Relaxed point defects in ZrO2 (P42/nmc)

Each is one defect in a periodic cell, named by the atoms that it adds and removes. Nearby atoms may have rearranged, and its site needn't be the most stable one. Unless it was free, the lattice is the bulk crystal's, which may come from another functional.

One interstitial Cu atom (CuO40Zr20, charge +3), loosely relaxed in r2SCAN:
61
Lattice="3.6015 7.2029 -5.2281 3.6015 7.2029 5.2281 7.2029 -3.6015 -5.2281" pbc="T T T"
Zr 9.041 1.921 -7.94
Zr 8.985 5.389 -7.866
O 7.292 1.644 -6.757
O 10.752 5.32 -6.788
O 7.219 5.419 -6.809
O 8.965 3.582 -6.394
O 9.083 7.119 -6.369
Zr 7.347 7.115 -5.377
Zr 7.06 0.119 -5.223
Zr 10.741 3.648 -5.23
Zr 7.235 3.656 -5.223
Zr 10.786 7.267 -5.165
O 7.155 -1.827 -4.418
O 7.149 9 -4.353
O 7.189 1.849 -4.157
O 3.636 5.422 -4.157
O 7.114 5.436 -4.176
O 10.798 5.428 -4.222
O 10.813 9.069 -4.123
O 5.432 -0.034 -3.752
O 8.969 3.637 -3.775
O 8.973 7.253 -3.752
O 12.641 10.847 -3.824
O 5.383 3.611 -3.688
O 5.361 7.444 -3.575
O 8.91 -0.04 -3.435
O 12.581 7.228 -3.428
Zr 8.939 1.847 -2.665
Zr 8.987 5.427 -2.662
Zr 5.399 1.782 -2.637
Zr 5.39 5.43 -2.637
Zr 9.109 8.988 -2.577
Zr 5.438 9.105 -2.198
O 3.645 1.622 -1.659
O 10.748 5.201 -1.709
O 7.179 5.428 -1.573
O 7.151 12.551 -1.563
O 7.179 1.731 -1.529
O 3.544 5.306 -1.534
O 7.315 9.011 -1.513
O 8.887 3.547 -1.197
O 5.414 3.619 -1.138
O 8.992 7.169 -1.134
O 9.08 10.788 -1.098
O 1.785 -0.076 -0.994
O 5.382 7.182 -1.018
O 5.427 10.706 -0.799
O 1.79 3.118 -0.728
Zr 10.634 3.471 -0.183
Zr 7.176 3.615 -0.046
Zr 3.73 3.73 -0.001
Zr 7.19 7.155 0.014
Zr 7.327 10.78 0.051
Cu 1.76 1.678 0.477
O 7.194 8.977 1.031
O 3.537 5.425 1.075
O 7.162 5.363 1.064
O 5.3 3.568 1.513
O 5.38 7.158 1.549
Zr 5.368 5.397 2.607
Zr 5.4 8.949 2.578

One interstitial Cu atom (CuO96Zr48, charge +1), relaxed in r2SCAN:
145
Lattice="0 -7.2029 10.4562 7.2029 -10.8044 0 7.2029 10.8044 0" pbc="T T T"
Zr 7.107 -7.107 -0.001
Zr 7.199 -3.572 0.005
Zr 10.807 -3.571 0.004
Zr 14.315 -0.096 0.003
Zr 7.223 0.006 0.004
Zr 10.786 0.006 0.004
Zr 3.694 3.7 0.002
O 7.177 -9.003 0.973
O 3.602 -5.412 1.029
O 7.201 -1.789 1.047
O 10.805 -1.789 1.048
O 3.625 1.801 0.973
O 7.193 1.802 1.046
O 10.814 1.802 1.046
O 7.202 5.391 1.029
O 7.198 -5.369 1.062
O 10.808 -5.367 1.064
O 3.605 -1.832 1.058
O 7.198 8.969 1.06
O 5.416 -7.193 1.562
O 1.801 -3.609 1.57
O 5.402 -3.599 1.578
O 9.002 -3.591 1.584
O 12.604 -3.6 1.579
O 5.386 -0.009 1.567
O 9.003 0.007 1.574
O 12.62 -0.01 1.568
O 5.386 3.612 1.562
O 9.003 3.595 1.561
O 9.004 -7.206 1.653
O 1.797 0.002 1.653
Zr 5.394 -9.002 2.606
Zr 5.405 -5.391 2.625
Zr 9.003 -5.394 2.632
Zr 1.801 -1.81 2.627
Zr 5.405 -1.811 2.629
Zr 9.003 -1.799 2.62
Zr 12.601 -1.811 2.63
Zr 5.409 1.802 2.606
Zr 9.003 1.803 2.619
Zr 5.398 5.414 2.626
Zr 9.003 5.402 2.608
Zr 9.003 -9.003 2.733
O 3.6 -5.399 3.631
O 7.198 1.802 3.647
O 10.808 1.802 3.647
O 7.203 5.406 3.631
O 7.202 -12.599 3.668
O 7.179 -9.006 3.662
O 7.203 -5.408 3.67
O 10.803 -5.408 3.67
O 3.602 -1.795 3.668
O 7.206 -1.801 3.657
O 10.8 -1.802 3.658
O 3.624 1.799 3.663
O 5.396 -10.807 4.186
O 9.004 -10.784 4.241
O 5.4 -7.203 4.176
O 9.003 -7.225 4.238
O 1.8 -3.601 4.186
O 5.405 -3.599 4.183
O 9.003 -3.6 4.195
O 12.601 -3.599 4.183
O 5.408 -0.002 4.185
O 9.003 0.01 4.19
O 5.404 3.601 4.177
O 9.003 3.593 4.176
Zr 7.201 -14.391 5.217
Zr 7.187 -10.809 5.245
Zr 3.603 -7.219 5.209
Zr 7.188 -7.196 5.243
Zr 10.817 -7.196 5.243
Zr 3.603 -3.586 5.217
Zr 7.207 -3.602 5.231
Zr 10.8 -3.602 5.231
Zr 3.617 -0.004 5.245
Zr 7.205 -0.001 5.226
Zr 10.802 0 5.226
Zr 7.201 3.585 5.21
O 3.581 -5.405 6.218
O 7.223 5.4 6.218
O 7.198 -12.603 6.281
O 3.606 -9.009 6.267
O 7.198 -9.002 6.277
O 10.809 -9.002 6.277
O 7.202 -5.398 6.273
O 10.804 -5.399 6.273
O 3.606 -1.798 6.281
O 7.2 -1.8 6.268
O 10.807 -1.799 6.267
O 7.198 1.795 6.267
O 5.403 -10.805 6.799
O 9.003 -10.808 6.832
O 1.8 -7.229 6.79
O 5.398 -7.2 6.79
O 9.003 -7.202 6.826
O 12.609 -7.201 6.79
O 1.801 -3.578 6.797
O 5.396 -3.602 6.79
O 9.004 -3.599 6.8
O 12.61 -3.602 6.79
O 5.4 0 6.8
O 9.003 0.002 6.802
Zr 1.8 -5.405 7.719
Zr 5.388 -12.605 7.829
Zr 5.417 -9.005 7.83
Zr 9.003 -9.005 7.844
Zr 5.407 -5.399 7.829
Zr 9.003 -5.4 7.84
Zr 12.599 -5.399 7.829
Zr 5.414 -1.801 7.83
Zr 9.003 -1.798 7.831
Zr 5.387 1.8 7.831
Zr 9.003 1.786 7.846
Zr 9.003 -12.593 7.86
O 7.207 -16.2 8.804
O 3.597 -5.403 8.804
O 7.186 -12.618 8.894
O 3.613 -8.986 8.884
O 7.21 -9.017 8.889
O 10.797 -9.017 8.889
O 7.208 -5.402 8.887
O 10.799 -5.403 8.887
O 3.616 -1.812 8.894
O 7.211 -1.785 8.876
O 10.794 -1.784 8.876
O 7.19 1.818 8.885
O 5.365 -14.395 9.392
O 5.401 -10.802 9.417
O 9.003 -10.824 9.432
O 5.437 -7.212 9.395
O 9.004 -7.206 9.423
O 12.573 -7.211 9.396
O 5.435 -3.592 9.393
O 9.003 -3.596 9.406
O 5.403 0.002 9.417
O 9.003 0.021 9.412
O 9.004 -14.372 9.486
O 1.799 -7.228 9.481
Zr 3.601 -10.83 10.452
Zr 3.694 -7.296 10.455
Cu 1.8 -5.398 10.45
Zr 7.224 -3.608 10.453
Zr 10.781 -3.607 10.454
Zr 7.202 -0.028 10.452

One interstitial Cu atom (CuO96Zr48, charge -1), relaxed in r2SCAN:
145
Lattice="0 -7.2029 10.4562 7.2029 -10.8044 0 7.2029 10.8044 0" pbc="T T T"
Zr 10.769 -3.689 0.006
Zr 3.567 -3.574 0.009
Zr 3.625 0.018 0.002
Zr 7.173 -0.023 0.031
Zr 10.723 -0.048 0.042
Zr 7.139 3.586 0.004
Zr 10.781 3.599 0.002
Cu 1.582 1.572 0.095
O 6.953 -9.063 0.963
O 10.809 -5.475 1.048
O 3.588 -5.38 1.016
O 7.179 -5.396 1.041
O 7.267 -1.832 1.038
O 10.765 -1.847 1.042
O 7.252 1.783 1.046
O 10.816 1.783 1.031
O 7.274 5.415 1.026
O 3.596 -1.771 1.052
O 3.951 1.783 1.12
O 7.186 8.951 1.077
O 5.354 -7.186 1.583
O 1.827 -3.575 1.578
O 5.391 -3.592 1.574
O 9.025 -3.636 1.592
O 12.589 -3.636 1.58
O 5.52 -0.055 1.602
O 12.547 -0.082 1.573
O 9.036 -0.011 1.603
O 1.818 0.051 1.644
O 5.59 3.62 1.641
O 9.048 3.599 1.599
O 8.979 -7.178 1.663
Zr 5.396 -9.025 2.578
Zr 5.407 -5.403 2.605
Zr 9.019 -5.384 2.647
Zr 12.593 -1.865 2.643
Zr 1.818 -1.786 2.62
Zr 5.417 -1.821 2.63
Zr 9.008 -1.828 2.61
Zr 5.448 1.788 2.633
Zr 9.017 1.807 2.614
Zr 5.401 5.373 2.617
Zr 9.007 5.413 2.595
Zr 9.048 -8.976 2.735
O 7.199 -8.984 3.632
O 3.609 -5.362 3.631
O 7.211 5.454 3.639
O 7.205 -12.569 3.652
O 7.201 -5.391 3.661
O 10.817 -5.388 3.682
O 3.616 -1.756 3.657
O 7.211 -1.803 3.661
O 10.802 -1.807 3.662
O 3.636 1.837 3.711
O 7.261 1.823 3.688
O 10.799 1.817 3.653
O 5.393 -10.775 4.184
O 9.013 -10.768 4.222
O 5.399 -7.188 4.184
O 5.406 -3.575 4.194
O 9.003 -3.59 4.207
O 12.605 -3.558 4.201
O 1.808 -3.55 4.169
O 5.422 0.036 4.209
O 9.012 -0.01 4.206
O 5.418 3.622 4.213
O 9.013 3.657 4.208
O 9.011 -7.205 4.252
Zr 7.194 -10.781 5.226
Zr 3.61 -7.176 5.225
Zr 7.184 -7.173 5.24
Zr 0.016 -3.577 5.211
Zr 3.595 -3.579 5.215
Zr 7.198 -3.567 5.233
Zr 10.807 -3.57 5.238
Zr 3.621 0.016 5.247
Zr 7.228 0.028 5.246
Zr 10.804 0.036 5.231
Zr 7.216 3.62 5.24
Zr 10.831 -7.181 5.264
O 3.601 -5.372 6.231
O 7.181 5.435 6.237
O 7.206 -12.577 6.254
O 3.578 -8.97 6.264
O 7.168 -8.973 6.254
O 10.813 -8.981 6.293
O 7.193 -5.372 6.273
O 10.803 -5.371 6.28
O 3.564 -1.782 6.254
O 7.212 -1.777 6.271
O 10.778 -1.769 6.263
O 7.201 1.825 6.283
O 5.38 -10.774 6.794
O 8.979 -10.734 6.797
O 1.783 -7.161 6.833
O 5.393 -7.17 6.799
O 8.993 -7.173 6.841
O 12.589 -7.177 6.813
O 1.789 -3.58 6.762
O 5.396 -3.566 6.795
O 8.996 -3.578 6.816
O 12.583 -3.562 6.793
O 5.38 0.008 6.807
O 8.987 0.029 6.821
Zr 5.351 -12.572 7.837
Zr 8.962 -12.558 7.819
Zr 5.376 -8.975 7.84
Zr 5.418 -5.359 7.83
Zr 12.556 -5.355 7.832
Zr 1.778 -5.349 7.816
Zr 8.977 -1.777 7.844
Zr 5.316 1.802 7.831
Zr 8.967 -8.981 7.859
Zr 8.987 -5.367 7.864
Zr 5.368 -1.789 7.871
Zr 8.962 1.842 7.873
O 7.169 -16.192 8.819
O 7.113 -12.476 8.848
O 3.614 -5.383 8.806
O 3.592 -1.651 8.833
O 3.59 -8.954 8.87
O 7.172 -8.974 8.878
O 10.752 -9.005 8.892
O 7.188 -5.34 8.892
O 10.772 -5.336 8.883
O 7.178 -1.768 8.886
O 10.773 -1.758 8.877
O 7.111 1.814 8.881
O 8.939 -14.055 9.33
O 5.38 -14.375 9.4
O 8.96 -10.783 9.433
O 5.35 -10.732 9.423
O 5.412 -7.168 9.415
O 8.971 -7.169 9.441
O 12.487 -7.203 9.382
O 5.346 -3.571 9.429
O 8.979 -3.557 9.439
O 5.387 0.031 9.439
O 8.974 0.053 9.415
O 1.716 -7.374 9.486
Zr 7.184 -14.387 10.438
Zr 7.161 -10.826 10.437
Zr 14.177 -7.382 10.436
Zr 3.435 -3.739 10.448
Zr 7.182 -0.041 10.448

One interstitial Cu atom (CuO96Zr48, atomic moments summing to 0.8 μB), relaxed in r2SCAN:
145
Lattice="0 -7.2029 10.4562 7.2029 -10.8044 0 7.2029 10.8044 0" pbc="T T T"
Zr 3.695 -0.097 0.008
Zr 7.208 -0.022 0.01
Zr 10.759 -0.026 0.014
Cu 1.743 1.69 0.084
O 7.083 -9.043 0.987
O 3.582 -5.418 1.023
O 7.208 -5.4 1.049
O 7.217 -1.822 1.037
O 10.785 -1.824 1.04
O 3.761 1.754 1.043
O 7.195 1.78 1.037
O 10.806 1.784 1.035
O 7.219 5.39 1.023
O 10.789 -5.413 1.06
O 3.6 -1.837 1.058
O 7.196 8.964 1.061
O 5.385 -7.202 1.567
O 8.999 -7.234 1.643
O 1.798 -3.606 1.571
O 5.397 -3.622 1.572
O 9 -3.618 1.58
O 12.596 -3.625 1.575
O 5.43 -0.056 1.57
O 9.002 -0.011 1.577
O 12.58 -0.048 1.565
O 5.443 3.602 1.572
O 9.001 3.583 1.574
O 1.82 0.026 1.65
Zr 5.389 -9.017 2.591
Zr 5.399 -5.415 2.614
Zr 8.999 -5.406 2.615
Zr 1.795 -1.807 2.622
Zr 5.407 -1.839 2.629
Zr 8.998 -1.824 2.606
Zr 12.586 -1.84 2.628
Zr 5.401 1.783 2.59
Zr 8.995 1.795 2.615
Zr 5.38 5.381 2.611
Zr 8.992 5.393 2.6
Zr 9.011 -9.01 2.77
O 3.594 -5.401 3.63
O 7.203 1.795 3.649
O 10.795 1.796 3.643
O 7.193 5.404 3.629
O 7.195 -12.598 3.657
O 7.175 -9.007 3.664
O 7.197 -5.42 3.661
O 10.794 -5.416 3.67
O 3.596 -1.798 3.66
O 7.203 -1.815 3.652
O 10.791 -1.813 3.653
O 3.624 1.795 3.694
O 5.386 -10.809 4.182
O 8.997 -10.791 4.234
O 5.39 -7.21 4.179
O 8.999 -7.233 4.239
O 1.792 -3.598 4.17
O 5.398 -3.603 4.183
O 8.996 -3.612 4.188
O 12.593 -3.599 4.183
O 5.403 -0.011 4.186
O 8.997 -0.006 4.189
O 5.396 3.598 4.18
O 8.996 3.599 4.19
Zr 7.179 -10.81 5.247
Zr 3.597 -7.208 5.215
Zr 7.177 -7.195 5.244
Zr 3.587 -3.593 5.212
Zr 7.198 -3.598 5.225
Zr 10.793 -3.601 5.226
Zr 7.201 0.004 5.223
Zr 10.793 0.004 5.222
Zr 7.189 3.592 5.213
Zr 7.198 7.208 5.211
Zr 10.816 -7.197 5.251
Zr 3.613 -0.006 5.25
O 3.586 -5.4 6.228
O 7.195 5.402 6.226
O 7.19 -12.607 6.267
O 3.586 -9.002 6.262
O 7.173 -8.998 6.27
O 10.809 -9.002 6.284
O 7.192 -5.395 6.27
O 10.797 -5.397 6.274
O 3.584 -1.803 6.272
O 7.204 -1.799 6.26
O 10.785 -1.798 6.258
O 7.193 1.799 6.264
O 5.385 -10.801 6.794
O 8.987 -10.778 6.809
O 1.788 -7.208 6.811
O 5.388 -7.192 6.794
O 8.992 -7.2 6.825
O 12.596 -7.198 6.793
O 1.791 -3.592 6.768
O 5.393 -3.593 6.782
O 8.994 -3.601 6.801
O 12.59 -3.595 6.785
O 5.391 -0.004 6.797
O 8.992 0.006 6.808
Zr 5.372 -12.602 7.83
Zr 8.989 -12.597 7.846
Zr 5.401 -9.001 7.83
Zr 8.991 -9.008 7.849
Zr 1.789 -5.392 7.763
Zr 5.404 -5.38 7.831
Zr 8.988 -5.398 7.847
Zr 12.58 -5.387 7.827
Zr 5.395 -1.805 7.841
Zr 8.985 -1.802 7.832
Zr 5.361 1.793 7.829
Zr 8.988 1.798 7.849
O 7.193 -16.188 8.817
O 3.591 -5.377 8.819
O 7.135 -12.524 8.868
O 3.597 -8.977 8.877
O 7.191 -9.009 8.879
O 10.783 -9.012 8.885
O 7.195 -5.403 8.883
O 10.785 -5.393 8.881
O 7.195 -1.787 8.877
O 10.779 -1.789 8.874
O 3.628 -1.724 8.868
O 7.171 1.827 8.878
O 5.373 -14.399 9.39
O 8.967 -14.115 9.375
O 5.365 -10.768 9.419
O 8.989 -10.801 9.426
O 5.423 -7.208 9.397
O 8.989 -7.204 9.426
O 12.542 -7.209 9.386
O 5.4 -3.602 9.388
O 8.984 -3.597 9.417
O 5.407 0.031 9.423
O 8.989 0.025 9.41
O 1.783 -7.261 9.496
Zr 7.162 -14.368 10.433
Zr 7.183 -10.818 10.44
Zr 14.26 -7.326 10.444
Zr 3.569 -3.612 10.436
Zr 10.781 -3.621 10.446
Zr 3.584 -10.835 10.453
Zr 10.795 -10.839 10.453
Zr 7.173 -3.621 10.451
Zr 7.193 -0.037 10.452

One interstitial Cu atom (CuO96Zr48, charge +2, atomic moments summing to 0.9 μB), relaxed in r2SCAN:
145
Lattice="0 -7.2029 10.4562 7.2029 -10.8044 0 7.2029 10.8044 0" pbc="T T T"
Zr 7.087 -7.082 0.026
Zr 7.22 -3.553 0.001
Zr 10.792 -3.575 0.005
Zr 7.247 0.011 0.011
Zr 10.767 0.005 0.019
Cu 1.773 1.666 0.35
O 7.097 -9.018 0.872
O 3.63 1.788 0.921
O 3.61 -5.411 1.025
O 3.561 -1.804 1.03
O 7.21 -1.786 1.049
O 10.794 -1.799 1.048
O 7.197 5.386 1.024
O 7.223 8.975 1.03
O 7.188 -5.351 1.066
O 10.79 -5.391 1.054
O 7.194 1.804 1.057
O 10.82 1.805 1.055
O 5.383 -0.001 1.533
O 12.614 -0.02 1.536
O 5.363 3.598 1.546
O 9.008 3.601 1.549
O 5.435 -7.191 1.556
O 1.804 -3.597 1.577
O 5.377 -3.577 1.565
O 9.007 -3.592 1.568
O 12.608 -3.602 1.562
O 9.009 0.011 1.574
O 1.757 0.152 1.633
O 8.944 -7.22 1.722
Zr 5.375 -9.013 2.59
Zr 5.406 -5.376 2.627
Zr 9.009 -5.379 2.63
Zr 1.804 -1.771 2.584
Zr 5.403 -1.797 2.626
Zr 9.011 -1.801 2.623
Zr 12.612 -1.813 2.62
Zr 5.457 1.794 2.603
Zr 9.018 1.817 2.615
Zr 5.411 5.412 2.625
Zr 9.011 5.418 2.6
Zr 9.023 -8.938 2.924
O 7.216 -12.567 3.641
O 3.597 -5.376 3.629
O 3.596 -1.756 3.64
O 10.812 1.796 3.648
O 7.221 5.427 3.622
O 7.146 -8.996 3.682
O 7.21 -5.418 3.677
O 10.809 -5.426 3.669
O 7.21 -1.818 3.655
O 10.809 -1.823 3.655
O 3.681 1.817 3.696
O 7.215 1.794 3.651
O 5.389 -10.819 4.162
O 9.017 -10.751 4.229
O 5.381 -7.182 4.161
O 1.807 -3.561 4.193
O 5.401 -3.595 4.17
O 9.009 -3.611 4.181
O 12.618 -3.603 4.169
O 5.432 -0.01 4.162
O 9.012 -0.01 4.184
O 5.441 3.626 4.161
O 9.013 3.588 4.164
O 9.011 -7.252 4.302
Zr 7.174 -10.81 5.225
Zr 3.603 -7.222 5.22
Zr 0.011 -3.605 5.219
Zr 3.602 -3.608 5.221
Zr 7.206 -3.594 5.221
Zr 10.812 -3.595 5.22
Zr 3.65 -0.008 5.234
Zr 7.218 -0.01 5.226
Zr 10.808 -0.012 5.225
Zr 7.226 3.583 5.222
Zr 7.148 -7.18 5.253
Zr 10.874 -7.179 5.255
O 3.576 -5.412 6.216
O 7.245 5.394 6.205
O 7.233 -12.601 6.266
O 3.626 -9.025 6.263
O 7.195 -9.001 6.276
O 10.817 -8.998 6.282
O 7.196 -5.386 6.281
O 10.817 -5.387 6.281
O 3.583 -1.797 6.266
O 7.19 -1.804 6.273
O 10.829 -1.806 6.273
O 7.192 1.78 6.264
O 5.437 -10.828 6.782
O 9.012 -10.782 6.785
O 1.806 -7.253 6.793
O 5.415 -7.207 6.769
O 8.999 -7.188 6.847
O 12.599 -7.209 6.765
O 5.382 -3.606 6.78
O 9.009 -3.595 6.784
O 12.637 -3.607 6.78
O 5.376 -0.022 6.784
O 9.01 -0.007 6.795
O 1.807 -3.603 6.866
Zr 5.412 -12.625 7.833
Zr 9.003 -12.538 7.774
Zr 5.455 -9.023 7.804
Zr 9.009 -8.988 7.832
Zr 1.803 -5.439 7.788
Zr 5.43 -5.403 7.813
Zr 9.011 -5.39 7.839
Zr 12.588 -5.405 7.817
Zr 5.403 -1.82 7.833
Zr 9.012 -1.804 7.834
Zr 5.352 1.785 7.807
Zr 9.006 1.776 7.851
O 7.167 -16.38 8.759
O 3.649 -5.53 8.788
O 7.254 -12.753 8.889
O 7.234 -9.073 8.89
O 10.778 -9.087 8.894
O 3.647 -9.007 8.868
O 7.223 -5.403 8.9
O 10.794 -5.403 8.9
O 3.554 -1.957 8.883
O 7.213 -1.799 8.871
O 10.809 -1.795 8.874
O 7.164 1.791 8.868
O 5.373 -14.419 9.387
O 5.435 -10.863 9.403
O 9.005 -10.889 9.409
O 5.5 -7.27 9.359
O 12.504 -7.286 9.361
O 9.008 -7.232 9.424
O 5.449 -3.611 9.384
O 9.011 -3.588 9.397
O 5.375 -0.072 9.402
O 9.008 0.017 9.414
O 1.806 -7.264 9.486
O 1.793 -3.968 9.627
Zr 3.616 -10.829 10.446
Zr 3.754 -7.315 10.364
Zr 14.251 -7.331 10.366
Zr 7.241 -3.61 10.447
Zr 10.786 -3.605 10.448
Zr 7.195 -0.038 10.439
Zr 3.728 -3.514 10.452
